Relaxed surfaces of LaCo4Ru (Cmmm)

Miller indices refer to the conventional cell with roughly a = 5.1 Å, b = 9.1 Å, c = 4.0 Å. A slab's termination, or an adsorbate's site, needn't be the most stable one. Unless it was free, the lattice is the bulk crystal's, which may come from another functional.

A (010) slab (12 Co, 3 La and 3 Ru atoms, net moment 24.6 μB), relaxed in r2SCAN with the first 6 atoms held:
18
Lattice="3.9203 0 0 0 4.9752 0 0 0 27.9877" pbc="T T F"
Co 0 2.488 12.53
Co 1.96 1.244 13.103
Co 1.96 3.731 13.103
Co 0 0 13.675
Ru 1.96 0 15.458
La 0 2.488 15.458
Co 0 0 7.845
Co 1.96 1.237 8.481
Co 1.96 3.739 8.481
Co 0 2.488 8.788
La 0 0 10.71
Ru 1.96 2.488 10.803
Co 0 0 17.358
Co 1.96 1.218 17.79
Co 1.96 3.757 17.79
Co 0 2.488 18.428
Ru 1.96 2.488 19.923
La 0 0 20.251

A (130) slab (32 Co, 8 La and 8 Ru atoms, net moment 64.4 μB), relaxed in r2SCAN:
48
Lattice="7.8406 0 0 0 8.8249 0 0 0 26.2617" pbc="T T F"
Co 5.88 6.705 8.09
Ru 1.96 1.948 8.166
La 0.077 4.192 8.98
La 3.843 4.192 8.98
Co 1.96 8.552 9.194
Co 3.928 7.33 9.311
Co 7.833 7.33 9.311
Co 5.88 8.739 9.281
Co 3.933 1.104 9.368
Co 7.828 1.104 9.368
Ru 5.88 6.218 10.405
Ru 1.96 6.262 10.397
Co 1.96 1.981 10.543
Co 5.88 1.955 10.516
Co 0.001 2.799 11.487
Co 3.919 2.799 11.487
Co 5.88 4.057 11.741
Co 1.96 4.093 11.757
Co 3.926 5.432 11.84
Co 7.835 5.432 11.84
La 0.016 8.536 11.907
La 3.904 8.536 11.907
Ru 1.96 1.694 13.107
Co 1.96 6.105 13.136
Co 5.88 6.106 13.126
Ru 5.88 1.693 13.155
La 3.936 3.676 14.355
La 7.825 3.676 14.355
Co 0.005 6.78 14.422
Co 3.915 6.78 14.422
Co 5.88 8.119 14.504
Co 1.96 8.155 14.521
Co 3.921 0.587 14.775
Co 7.84 0.587 14.775
Co 1.96 1.432 15.745
Co 5.88 1.406 15.719
Ru 5.88 5.95 15.865
Ru 1.96 5.994 15.857
Co 0.013 2.283 16.893
Co 3.908 2.283 16.893
Co 1.96 3.473 16.981
Co 0.007 4.882 16.951
Co 3.913 4.882 16.951
Co 5.88 3.659 17.068
La 3.998 8.019 17.282
La 7.763 8.019 17.282
Ru 5.88 1.439 18.096
Co 1.96 5.507 18.172

A (131) slab (40 Co, 10 La and 10 Ru atoms, net moment 80.8 μB), relaxed in r2SCAN:
60
Lattice="8.8249 0 0 -0.4102 9.47 0 0 0 26.6327" pbc="T T F"
Co 0.349 0.055 8.082
La 4.719 1.893 8.714
La 0.018 6.325 8.803
Co 5.566 6.376 8.864
Ru 2.119 8.727 9.03
Co 6.651 8.786 9.044
Co 1.635 1.722 9.062
Co 7.745 1.653 9.065
Co 2.495 4.046 9.129
Co 3.145 6.335 9.108
Ru 6.781 4.086 9.223
Co 4.419 8.137 9.905
Co 0.236 3.354 10.028
Co 6.058 0.419 10.846
Ru 6.736 7.234 10.932
Co 3.489 0.303 11.035
Co 1.536 5.088 10.97
La 0.361 0.226 11.127
Co 2.304 7.337 11.109
Co 6.914 2.573 11.184
Ru 2.559 2.664 11.153
La 4.625 5.018 11.194
Co 7.719 4.85 11.345
Co 4.806 1.898 12.224
Co 0.179 6.615 12.182
Co 1.555 8.35 13.135
Co 6.159 3.628 13.212
La 4.637 8.296 13.224
Co 2.719 1.146 13.316
Ru 7.131 1.146 13.316
Ru 2.514 5.881 13.316
Co 6.926 5.881 13.316
La 0.391 3.466 13.409
Co 7.694 8.134 13.421
Co 3.473 3.411 13.498
Co 0.632 0.394 14.409
Co 4.849 5.146 14.451
Co 6.134 6.912 15.288
La 0.403 6.743 15.439
Co 6.939 9.189 15.448
La 5.077 2.065 15.506
Co 2.724 4.424 15.524
Ru 2.469 9.097 15.48
Co 1.949 1.988 15.598
Ru 7.116 4.527 15.701
Co 3.492 6.673 15.663
Co 8.205 1.872 15.786
Co 4.792 8.408 16.605
Co 0.608 3.625 16.727
Ru 7.072 7.675 17.41
Co 1.883 5.426 17.525
Co 2.533 7.715 17.504
Co 3.803 0.57 17.571
Co 6.518 0.639 17.567
Ru 2.909 3.035 17.603
Co 7.202 2.975 17.589
La 5.009 5.436 17.83
Co 8.287 5.386 17.769
La 0.719 0.398 17.919
Co 5.089 2.236 18.55
